Relaxed surfaces of YMgSiFO4 (C2/c)

Miller indices refer to the conventional cell with roughly a = 6.6 Å, b = 8.8 Å, c = 7.0 Å, beta = 114.0°. A slab's termination, or an adsorbate's site, needn't be the most stable one. Unless it was free, the lattice is the bulk crystal's, which may come from another functional.

A (100) slab (8 F, 8 Mg, 32 O, 8 Si and 8 Y atoms), relaxed in r2SCAN+rVV10 with the first 28 atoms held:
64
Lattice="6.7611 0 0 0 8.8164 0 0 0 26.266" pbc="T T F"
O 1.603 1.914 10.932
O 4.984 6.902 10.932
Mg 2.145 0 11.645
Mg 5.526 0 11.645
F 3.836 0.803 11.645
Si 0.455 2.829 11.645
Y 3.836 3.022 11.645
Y 0.455 5.794 11.645
Si 3.836 5.988 11.645
F 0.455 8.013 11.645
O 6.068 1.914 12.358
O 2.688 6.902 12.358
O 1.225 3.855 12.664
O 4.606 4.962 12.664
O 1.83 0.554 13.602
O 5.211 8.263 13.602
O 3.748 2.494 13.908
O 0.368 6.323 13.908
Y 5.981 1.386 14.621
Si 2.6 1.58 14.621
F 5.981 3.605 14.621
Mg 0.91 4.408 14.621
Mg 4.291 4.408 14.621
F 2.6 5.211 14.621
Si 5.981 7.237 14.621
Y 2.6 7.431 14.621
O 1.452 2.494 15.334
O 4.833 6.323 15.334
O 4.144 0.627 7.785
O 0.763 8.189 7.785
O 6.397 2.361 8.108
F 1.839 3.641 8.147
F 5.219 5.175 8.147
O 3.017 6.456 8.108
Y 1.662 1.294 8.638
Y 5.043 7.522 8.638
Si 5.076 1.61 8.7
Mg 0.041 4.234 8.721
Mg 3.421 4.582 8.721
Si 1.696 7.206 8.7
O 4.032 2.693 9.368
O 0.651 6.123 9.368
O 5.733 0.526 9.751
O 2.353 8.29 9.751
O 6.456 3.863 10.634
O 3.075 4.953 10.634
O 3.361 0.545 15.632
O 6.741 8.272 15.632
O 4.083 3.882 16.515
O 0.703 4.934 16.515
O 5.785 1.715 16.898
O 2.404 7.101 16.898
Mg 3.014 0.174 17.545
Mg 6.395 8.642 17.545
Si 4.74 2.798 17.566
Y 1.393 3.114 17.628
Y 4.774 5.702 17.628
Si 1.36 6.019 17.566
F 1.217 0.767 18.119
F 4.597 8.05 18.119
O 3.419 2.048 18.158
O 0.038 6.769 18.158
O 5.673 3.781 18.481
O 2.292 5.036 18.481

A (111) slab (8 F, 8 Mg, 32 O, 8 Si and 8 Y atoms), relaxed in r2SCAN+rVV10 with the first 27 atoms held:
64
Lattice="5.4603 0 0 0.1278 9.6029 0 0 0 29.4886" pbc="T T F"
O 5.144 1.34 12.3
Si 4.695 7.482 12.603
O 2.279 1.345 12.71
O 0.983 3.716 12.753
Mg 2.794 4.801 12.843
O 4.605 5.887 12.933
O 3.309 8.258 12.975
Si 0.893 2.121 13.083
O 0.444 8.263 13.386
F 1.763 5.854 13.997
Y 3.959 0.791 14.22
O 3.485 3.669 14.416
Mg 2.029 7.627 14.534
O 0.446 1.981 14.652
Y 5.432 4.859 14.848
F 2.295 9.399 15.072
O 3.614 6.991 15.683
Si 3.038 3.53 15.986
O 0.749 6.996 16.094
O 4.913 9.366 16.136
Mg 1.137 0.849 16.226
O 2.948 1.934 16.316
O 1.652 4.305 16.358
Si 4.824 7.771 16.466
O 4.247 4.31 16.769
F 0.106 1.902 17.38
Y 2.43 6.442 17.604
O 1.279 2.177 7.764
Y 2.82 3.524 8.49
O 1.49 5.256 8.936
Si 0.605 1.826 9.192
O 4.615 2.583 9.44
O 3.967 5.341 9.433
O 2.685 7.723 9.517
O 0.411 0.257 9.579
Mg 4.429 8.639 9.583
Si 2.596 6.145 9.782
O 1.672 2.666 10.197
F 3.175 0.333 10.378
Y 0.192 4.735 10.801
O 5.171 7.613 11.037
Mg 3.529 1.968 11.193
O 2.064 5.953 11.32
Y 1.624 8.839 11.417
F 3.815 3.749 11.656
O 2.024 9.45 17.798
Mg 0.41 3.683 17.907
O 4.354 7.628 18.028
Y 3.719 1.07 18.221
F 0.726 5.322 18.715
O 2.198 2.885 18.876
Si 1.506 9.1 19.295
O 3.47 5.316 19.382
O 1.436 7.529 19.445
O 4.694 2.979 19.613
Mg 5.041 6.612 19.595
O 5.43 0.268 19.656
Si 3.247 3.79 19.84
O 2.487 0.318 20.265
Y 0.986 2.162 20.769
F 4.532 7.553 21.188
Mg 4.306 9.38 21.156
O 2.581 3.484 21.284
F 5.132 1.058 22.188
